Relaxed structures: Fm-3m Ir(100) on P63mc GaN(11-20)

4 cells of Ir(100) on 1 of GaN(11-20), with [01-1] along [0001]; the film is strained by +1.7% and −4.4% in the plane and +1.0% along its normal. The learned potential PET-MAD placed the film on the substrate, for up to three pairs of terminations. DFT then relaxed up to 6 Å on each side of the interface, with the rest of the substrate held and the rest of the film rigid, and the same atoms of each slab alone.

The strained slab of Fm-3m Ir(100) alone (Ir28), relaxed in r2SCAN+rVV10:
28
Lattice="5.1828 0 0 0 5.512 0 0 0 25.6" pbc="T T F"
Ir 0.616 1.378 7.065
Ir 3.207 1.379 7.065
Ir 0.616 4.134 7.065
Ir 3.207 4.135 7.065
Ir 1.911 0 8.906
Ir 4.503 0 8.906
Ir 1.911 2.756 8.906
Ir 4.503 2.756 8.906
Ir 0.615 1.379 10.863
Ir 3.206 1.379 10.863
Ir 0.615 4.135 10.863
Ir 3.206 4.135 10.863
Ir 1.909 0.001 12.8
Ir 4.501 0.001 12.8
Ir 1.909 2.757 12.8
Ir 4.501 2.757 12.8
Ir 0.615 1.379 14.745
Ir 3.206 1.379 14.745
Ir 0.615 4.135 14.745
Ir 3.206 4.135 14.745
Ir 1.912 2.755 16.683
Ir 4.504 2.755 16.683
Ir 1.912 5.511 16.683
Ir 4.504 5.511 16.683
Ir 0.619 1.374 18.538
Ir 3.21 1.374 18.538
Ir 0.619 4.13 18.538
Ir 3.21 4.13 18.538
